Relaxed crystal structures

YScS3 (Pnma), relaxed in r2SCAN+rVV10:
{"group": "Pnma", "cell": {"a": 6.999, "b": 9.472, "c": 6.353}, "sites": [["Y", "4c", 0.1012, 0.25, 0.9598], ["Sc", "4b", 0, 0, 0.5], ["S", "4c", 0.4526, 0.25, 0.1438], ["S", "8d", 0.3158, 0.0702, 0.6747]]}

LaLuS3 (Pnma), relaxed in r2SCAN+rVV10:
{"group": "Pnma", "cell": {"a": 7.329, "b": 9.821, "c": 6.677}, "sites": [["La", "4c", 0.0929, 0.25, 0.9661], ["Lu", "4b", 0, 0, 0.5], ["S", "4c", 0.4552, 0.25, 0.1327], ["S", "8d", 0.3122, 0.0651, 0.6782]]}

YAlS3 (C2/c), relaxed in r2SCAN+rVV10:
{"group": "C2/c", "cell": {"a": 12.721, "b": 10.744, "c": 6.817, "beta": 106.13}, "sites": [["Y", "4e", 0, 0.9056, 0.25], ["Y", "4e", 0, 0.3245, 0.25], ["Al", "8f", 0.2942, 0.0949, 0.2483], ["S", "8f", 0.1118, 0.1086, 0.1477], ["S", "8f", 0.3639, 0.2699, 0.3925], ["S", "8f", 0.3731, 0.0449, 0.9979]]}

LaAlS3 (C2/c), relaxed in r2SCAN+rVV10:
{"group": "C2/c", "cell": {"a": 12.94, "b": 11.228, "c": 7.07, "beta": 106.62}, "sites": [["La", "4e", 0, 0.8996, 0.25], ["La", "4e", 0, 0.3287, 0.25], ["Al", "8f", 0.2937, 0.0909, 0.2545], ["S", "8f", 0.1146, 0.1073, 0.1575], ["S", "8f", 0.3594, 0.2617, 0.3878], ["S", "8f", 0.3678, 0.0425, 0.0048]]}

LaAlS3 (Pna21), relaxed in r2SCAN+rVV10:
{"group": "Pna2_1", "cell": {"a": 10.396, "b": 21.879, "c": 6.074}, "sites": [["La", "4a", 0.0212, 0.2425, 0], ["La", "4a", 0.2011, 0.5582, 0.4901], ["La", "4a", 0.2472, 0.919, 0.4955], ["Al", "4a", 0.0209, 0.3725, 0.5521], ["Al", "4a", 0.026, 0.0957, 0.3845], ["Al", "4a", 0.2284, 0.2333, 0.5084], ["S", "4a", 0.0107, 0.3698, 0.1912], ["S", "4a", 0.0285, 0.1946, 0.5088], ["S", "4a", 0.0311, 0.1081, 0.0116], ["S", "4a", 0.033, 0.463, 0.7192], ["S", "4a", 0.1463, 0.6753, 0.2251], ["S", "4a", 0.169, 0.9417, 0.9621], ["S", "4a", 0.1858, 0.3184, 0.7069], ["S", "4a", 0.2103, 0.0487, 0.4685], ["S", "4a", 0.2289, 0.7644, 0.6754]]}

LuAcS3 (Pnma), relaxed in r2SCAN+rVV10:
{"group": "Pnma", "cell": {"a": 7.417, "b": 9.957, "c": 6.811}, "sites": [["Ac", "4c", 0.0872, 0.25, 0.9711], ["Lu", "4b", 0, 0, 0.5], ["S", "4c", 0.4672, 0.25, 0.1147], ["S", "8d", 0.3089, 0.0572, 0.6832]]}

YAcS3 (Pnma), relaxed in r2SCAN+rVV10:
{"group": "Pnma", "cell": {"a": 7.531, "b": 10.092, "c": 6.896}, "sites": [["Ac", "4c", 0.0875, 0.25, 0.9697], ["Y", "4b", 0, 0, 0.5], ["S", "4c", 0.4576, 0.25, 0.126], ["S", "8d", 0.3103, 0.0626, 0.6815]]}

CaSiS3 (C2/c), relaxed in r2SCAN+rVV10:
{"group": "C2/c", "cell": {"a": 12.595, "b": 11.358, "c": 6.587, "beta": 106.41}, "sites": [["Ca", "4e", 0, 0.8979, 0.25], ["Ca", "4e", 0, 0.3245, 0.25], ["Si", "8f", 0.2879, 0.091, 0.2531], ["S", "8f", 0.1163, 0.0957, 0.1701], ["S", "8f", 0.358, 0.2501, 0.3666], ["S", "8f", 0.3637, 0.0405, 1]]}

LuAcS3 (Pnma), relaxed in r2SCAN+rVV10:
{"group": "Pnma", "cell": {"a": 8.25, "b": 4.095, "c": 14}, "sites": [["Ac", "4c", 0.4135, 0.25, 0.8271], ["Lu", "4c", 0.1608, 0.25, 0.0567], ["S", "4c", 0.3114, 0.25, 0.2182], ["S", "4c", 0.159, 0.25, 0.4864], ["S", "4c", 0.023, 0.25, 0.8862]]}

LuAcS3 (Cmcm), relaxed in r2SCAN+rVV10:
{"group": "Cmcm", "cell": {"a": 3.989, "b": 12.686, "c": 9.671}, "sites": [["Ac", "4c", 0, 0.2547, 0.25], ["Lu", "4a", 0, 0, 0], ["S", "4c", 0, 0.9254, 0.25], ["S", "8f", 0, 0.3619, 0.557]]}
